Relaxed crystal structures

Cd2ZnTe2Se (P3m1), relaxed in r2SCAN+rVV10:
{"group": "P3m1", "cell": {"a": 4.4, "c": 10.825}, "sites": [["Cd", "1a", 0, 0, 0], ["Se", "1b", "1/3", "2/3", 0.0762], ["Zn", "1b", "1/3", "2/3", 0.302], ["Te", "1c", "2/3", "1/3", 0.3779], ["Cd", "1c", "2/3", "1/3", 0.6368], ["Te", "1a", 0, 0, 0.7402]]}
